Relaxed surfaces of NbHf5C6 (C2/m)

Miller indices refer to the conventional cell with roughly a = 5.7 Å, b = 9.8 Å, c = 5.7 Å, beta = 109.5°. A slab's termination, or an adsorbate's site, needn't be the most stable one. Unless it was free, the lattice is the bulk crystal's, which may come from another functional.

A (10-1) slab (30 C, 25 Hf and 5 Nb atoms), relaxed in r2SCAN:
60
Lattice="6.5201 0 0 0 9.7786 0 0 0 24.2732" pbc="T T F"
C 3.255 0 7.507
C 3.288 3.291 7.531
C 6.494 3.287 7.525
C 3.288 6.487 7.531
C 6.494 6.491 7.525
C 0.004 0 7.564
Hf 1.63 1.63 7.606
Hf 4.892 1.642 7.608
Hf 1.631 4.889 7.62
Hf 1.63 8.148 7.606
Hf 4.892 8.137 7.608
Nb 4.89 4.889 7.714
C 1.613 1.615 9.808
C 4.909 1.611 9.811
C 1.632 4.889 9.841
C 4.889 4.889 9.791
C 1.613 8.163 9.808
C 4.909 8.168 9.811
Hf 3.262 0 9.856
Nb 6.517 0 9.852
Hf 0.01 3.249 9.868
Hf 3.25 3.247 9.867
Hf 0.01 6.529 9.868
Hf 3.25 6.532 9.867
C 6.518 0 12.113
Hf 1.63 1.621 12.137
Hf 4.89 1.626 12.137
C 0.017 3.276 12.135
C 3.243 3.276 12.138
Nb 1.63 4.889 12.137
Hf 4.89 4.889 12.137
C 0.017 6.502 12.135
C 3.243 6.502 12.138
Hf 1.63 8.158 12.137
Hf 4.89 8.152 12.137
C 3.261 0 12.16
Nb 3.263 0 14.421
Hf 6.517 0 14.417
Hf 0.01 3.247 14.406
Hf 3.249 3.249 14.405
C 1.628 4.889 14.433
Hf 0.01 6.532 14.406
Hf 3.249 6.529 14.405
C 1.646 1.615 14.465
C 4.871 1.611 14.462
C 4.891 4.889 14.482
C 1.646 8.163 14.465
C 4.871 8.168 14.462
Nb 4.89 4.889 16.56
C 3.255 0 16.709
Hf 1.63 1.63 16.667
Hf 4.888 1.642 16.665
C 3.285 3.287 16.748
C 6.492 3.291 16.743
Hf 1.628 4.889 16.653
C 3.285 6.491 16.748
C 6.492 6.487 16.743
Hf 1.63 8.148 16.667
Hf 4.888 8.137 16.665
C 0.004 0 16.766

A (131) slab (30 C, 25 Hf and 5 Nb atoms), relaxed in r2SCAN:
60
Lattice="7.2893 0 0 2.9164 8.7467 0 0 0 24.2756" pbc="T T F"
C 5.063 0.744 7.532
C 0.766 2.174 7.528
C 3.639 3.608 7.539
C 2.187 6.56 7.506
C 5.114 8.054 7.533
Hf 0.012 0.006 7.615
Hf 5.818 2.91 7.615
Hf 1.462 4.362 7.61
C 6.558 5.1 7.561
Hf 4.376 5.83 7.608
Hf 7.285 7.3 7.611
Nb 2.914 1.457 7.715
C 7.287 0 9.835
C 2.913 1.457 9.791
C 5.84 2.937 9.815
C 8.721 4.382 9.813
C 4.397 5.825 9.811
C 7.286 7.265 9.816
Hf 5.117 0.722 9.868
Hf 8.003 2.192 9.869
Hf 3.647 3.659 9.87
Nb 6.569 5.102 9.858
Hf 2.187 6.56 9.854
Hf 5.097 8.003 9.868
Nb 0 0 12.138
C 5.126 0.721 12.14
Hf 2.916 1.459 12.146
C 0.724 2.164 12.14
Hf 5.83 2.917 12.136
Hf 1.458 4.373 12.138
C 6.561 5.102 12.11
Hf 4.376 5.829 12.139
C 9.481 6.583 12.135
Hf 7.29 7.288 12.129
C 5.08 8.026 12.135
C 3.645 3.645 12.166
C 0.003 0 14.44
Hf 5.109 0.744 14.408
Hf 0.73 2.187 14.421
Nb 3.637 3.645 14.417
Hf 6.558 5.087 14.406
Hf 2.202 6.555 14.406
Hf 5.089 8.025 14.407
C 2.92 1.482 14.46
C 5.809 2.922 14.465
C 1.485 4.364 14.463
C 4.365 5.81 14.46
C 7.292 7.29 14.484
Nb 7.292 7.29 16.56
C 5.092 0.693 16.743
Hf 2.921 1.447 16.665
Hf 5.829 2.917 16.668
C 3.647 3.647 16.715
Hf 8.743 4.385 16.666
C 6.567 5.139 16.737
Hf 4.388 5.837 16.66
C 9.44 6.573 16.747
C 5.142 8.003 16.743
Hf 10.194 8.741 16.66
C 0.73 2.186 16.77
